Relaxed structures: P4mm PbTiO3(100) on F-43m ZnSe(110)

3 cells of PbTiO3(100) on 2 of ZnSe(110), with [001] along [1-10]; the film is strained by −3.4% and −3.4% in the plane and +3.0% along its normal. The learned potential PET-MAD placed the film on the substrate, for up to three pairs of terminations. DFT then relaxed up to 6 Å on each side of the interface, with the rest of the substrate held and the rest of the film rigid, and the same atoms of each slab alone.

The strained slab of P4mm PbTiO3(100) alone (45 O, 15 Pb and 15 Ti atoms), relaxed in r2SCAN+rVV10:
75
Lattice="3.9914 0 0 0 11.2894 0 0 0 32" pbc="T T F"
O 2.07 1.074 6.978
O 2.07 4.838 6.968
O 2.07 8.6 6.962
O 0.044 2.955 7.176
Ti 1.846 2.962 7.224
O 0.045 6.718 7.181
Ti 1.845 6.724 7.224
O 0.045 10.482 7.178
Ti 1.845 10.48 7.224
Pb 3.8 1.081 8.935
Pb 3.799 4.847 8.951
Pb 3.799 8.607 8.96
O 2.019 2.958 9.072
O 2.021 6.719 9.073
O 2.02 10.473 9.073
O 2.104 1.074 11.079
O 0.039 2.952 11.092
Ti 1.826 2.966 11.113
O 2.105 4.838 11.08
O 0.039 6.714 11.09
Ti 1.827 6.73 11.116
O 2.105 8.6 11.081
O 0.039 10.475 11.091
Ti 1.827 10.495 11.114
Pb 3.705 1.134 13.079
O 2.068 2.933 13.078
Pb 3.705 4.897 13.079
O 2.068 6.696 13.078
Pb 3.705 8.66 13.079
O 2.068 10.459 13.078
O 2.117 1.062 15.081
O 0.043 2.895 15.084
Ti 1.829 2.98 15.084
O 2.117 4.825 15.081
O 0.043 6.658 15.084
Ti 1.829 6.744 15.084
O 2.117 8.588 15.081
O 0.043 10.421 15.084
Ti 1.829 10.507 15.084
Pb 3.705 1.134 17.09
O 2.068 2.933 17.088
Pb 3.705 4.897 17.09
O 2.068 6.696 17.088
Pb 3.705 8.66 17.09
O 2.068 10.459 17.088
O 2.117 1.062 19.091
O 0.043 2.895 19.095
Ti 1.829 2.98 19.095
O 2.117 4.825 19.091
O 0.043 6.658 19.095
Ti 1.829 6.744 19.095
O 2.117 8.588 19.091
O 0.043 10.421 19.095
Ti 1.829 10.507 19.095
Pb 3.69 1.099 21.062
O 2.075 2.942 21.079
Pb 3.69 4.863 21.062
O 2.075 6.706 21.079
Pb 3.69 8.626 21.062
O 2.075 10.469 21.079
O 2.157 1.069 23.102
O 0.033 2.944 23.128
Ti 1.815 2.954 23.135
O 2.157 4.832 23.102
O 0.033 6.707 23.128
Ti 1.815 6.717 23.135
O 2.157 8.595 23.102
O 0.033 10.47 23.128
Ti 1.815 10.48 23.135
Pb 3.531 1.073 25.04
O 2.091 2.95 25.027
Pb 3.531 4.836 25.04
O 2.091 6.713 25.027
Pb 3.531 8.599 25.04
O 2.091 10.476 25.027

The interface (45 O, 15 Pb, 20 Se, 15 Ti and 20 Zn atoms), relaxed in r2SCAN+rVV10:
115
Lattice="3.9914 0 0 0 11.2894 0 0 0 53.76" pbc="T T F"
Se 3.988 4.357 7.132
Se 3.988 10.001 7.132
Zn 1.991 3.236 7.764
Zn 1.991 8.88 7.764
Zn 0.001 5.633 9.201
Zn 0.001 11.277 9.201
Se 1.995 1.408 9.302
Se 1.995 7.052 9.302
Zn 1.997 2.833 11.3
Se 0.001 4.252 11.257
Zn 1.997 8.478 11.3
Se 0.001 9.897 11.257
Zn 0 0 13.27
Se 1.996 1.411 13.27
Zn 0 5.645 13.27
Se 1.996 7.056 13.27
Zn 1.996 2.822 15.266
Se 0 4.234 15.266
Zn 1.996 8.467 15.266
Se 0 9.878 15.266
Zn 0 0 17.262
Se 1.996 1.411 17.262
Zn 0 5.645 17.262
Se 1.996 7.056 17.262
Zn 1.996 2.822 19.257
Se 0 4.234 19.257
Zn 1.996 8.467 19.257
Se 0 9.878 19.257
Zn 0.002 0.003 21.235
Zn 0.003 5.664 21.225
Se 1.998 1.42 21.26
Se 1.999 7.078 21.269
Se 0 4.23 23.219
Se 0.008 9.873 23.241
Zn 1.996 2.815 23.289
Zn 2.004 8.452 23.321
Zn 0.013 0.393 24.806
Zn 3.987 6.011 24.812
Se 2.008 1.559 25.363
Se 1.991 7.154 25.373
Pb 2.032 0.783 28.621
O 0.523 2.634 28.591
Pb 1.956 4.515 28.553
O 0.523 6.409 28.562
Pb 2.012 8.299 28.576
O 0.525 10.182 28.574
O 0.578 0.764 30.533
Ti 0.259 2.65 30.493
O 2.457 2.644 30.487
O 0.596 4.528 30.496
Ti 0.258 6.412 30.465
O 2.458 6.398 30.469
O 0.581 8.288 30.512
Ti 0.263 10.173 30.468
O 2.458 10.168 30.495
O 0.508 2.646 32.534
Pb 2.142 4.562 32.546
O 0.507 6.395 32.528
Pb 2.138 8.319 32.541
O 0.51 10.159 32.538
Pb 2.141 0.782 32.55
O 0.558 0.756 34.514
O 2.475 2.59 34.518
Ti 0.269 2.675 34.517
O 0.558 4.519 34.514
Ti 0.269 6.438 34.517
O 2.475 6.353 34.518
O 0.558 8.282 34.514
O 2.475 10.116 34.518
Ti 0.269 10.201 34.517
Pb 2.146 0.828 36.523
O 0.509 2.627 36.522
Pb 2.146 4.591 36.523
O 0.509 6.391 36.522
Pb 2.146 8.354 36.523
O 0.509 10.154 36.522
O 0.558 0.756 38.525
O 2.475 2.59 38.529
Ti 0.269 2.675 38.528
O 0.558 4.519 38.525
Ti 0.269 6.438 38.528
O 2.475 6.353 38.529
O 0.558 8.282 38.525
O 2.475 10.116 38.529
Ti 0.269 10.201 38.528
Pb 2.146 0.828 40.534
O 0.509 2.627 40.532
Pb 2.146 4.591 40.534
O 0.509 6.391 40.532
Pb 2.146 8.354 40.534
O 0.509 10.154 40.532
O 0.549 0.766 42.521
O 2.475 2.639 42.517
Ti 0.268 2.663 42.495
O 0.549 4.529 42.521
Ti 0.268 6.426 42.495
O 2.475 6.403 42.517
O 0.549 8.292 42.521
Ti 0.268 10.189 42.495
O 2.475 10.166 42.517
O 0.468 2.647 44.529
O 0.468 6.41 44.529
O 0.468 10.173 44.529
Pb 2.22 0.784 44.643
Pb 2.22 4.547 44.643
Pb 2.22 8.31 44.643
O 2.472 2.649 46.436
Ti 0.277 2.659 46.38
Ti 0.277 6.422 46.38
O 2.472 6.412 46.436
Ti 0.277 10.185 46.38
O 2.472 10.175 46.436
O 0.501 0.766 46.641
O 0.501 4.529 46.641
O 0.501 8.293 46.641

The strained slab of P4mm PbTiO3(100) alone (45 O, 15 Pb and 15 Ti atoms), relaxed in r2SCAN+rVV10:
75
Lattice="3.9914 0 0 0 11.2894 0 0 0 32" pbc="T T F"
Pb 1.98 0.77 6.961
O 0.53 2.646 6.973
Pb 1.979 4.534 6.961
O 0.531 6.411 6.974
Pb 1.98 8.296 6.961
O 0.531 10.173 6.973
O 0.605 0.765 8.899
Ti 0.268 2.649 8.868
O 2.468 2.641 8.873
O 0.605 4.528 8.9
Ti 0.267 6.412 8.87
O 2.467 6.404 8.872
O 0.605 8.291 8.899
Ti 0.268 10.175 8.868
O 2.468 10.167 8.872
Pb 2.147 0.793 10.941
O 0.517 2.639 10.925
Pb 2.147 4.555 10.941
O 0.517 6.401 10.925
Pb 2.148 8.319 10.941
O 0.516 10.165 10.925
O 0.564 0.758 12.907
O 2.482 2.591 12.911
Ti 0.276 2.676 12.911
O 0.564 4.521 12.907
Ti 0.276 6.44 12.911
O 2.482 6.354 12.911
O 0.564 8.284 12.907
O 2.482 10.117 12.911
Ti 0.276 10.203 12.911
Pb 2.152 0.83 14.917
O 0.515 2.629 14.915
Pb 2.152 4.593 14.917
O 0.515 6.392 14.915
Pb 2.152 8.356 14.917
O 0.515 10.156 14.915
O 0.564 0.758 16.918
O 2.482 2.591 16.922
Ti 0.276 2.676 16.921
O 0.564 4.521 16.918
Ti 0.276 6.44 16.921
O 2.482 6.354 16.922
O 0.564 8.284 16.918
O 2.482 10.117 16.922
Ti 0.276 10.203 16.921
Pb 2.152 0.83 18.927
O 0.515 2.629 18.926
Pb 2.152 4.593 18.927
O 0.515 6.392 18.926
Pb 2.152 8.356 18.927
O 0.515 10.156 18.926
O 0.556 0.767 20.915
O 2.481 2.641 20.911
Ti 0.275 2.664 20.888
O 0.556 4.531 20.915
Ti 0.275 6.427 20.888
O 2.481 6.404 20.911
O 0.556 8.294 20.915
Ti 0.275 10.191 20.888
O 2.481 10.167 20.911
O 0.474 2.648 22.922
O 0.474 6.411 22.922
O 0.474 10.175 22.922
Pb 2.226 0.786 23.037
Pb 2.226 4.549 23.037
Pb 2.226 8.312 23.037
Ti 0.283 2.66 24.773
O 2.478 2.651 24.83
Ti 0.283 6.423 24.773
O 2.478 6.414 24.83
Ti 0.283 10.187 24.773
O 2.478 10.177 24.83
O 0.507 0.768 25.034
O 0.507 4.531 25.034
O 0.507 8.294 25.034
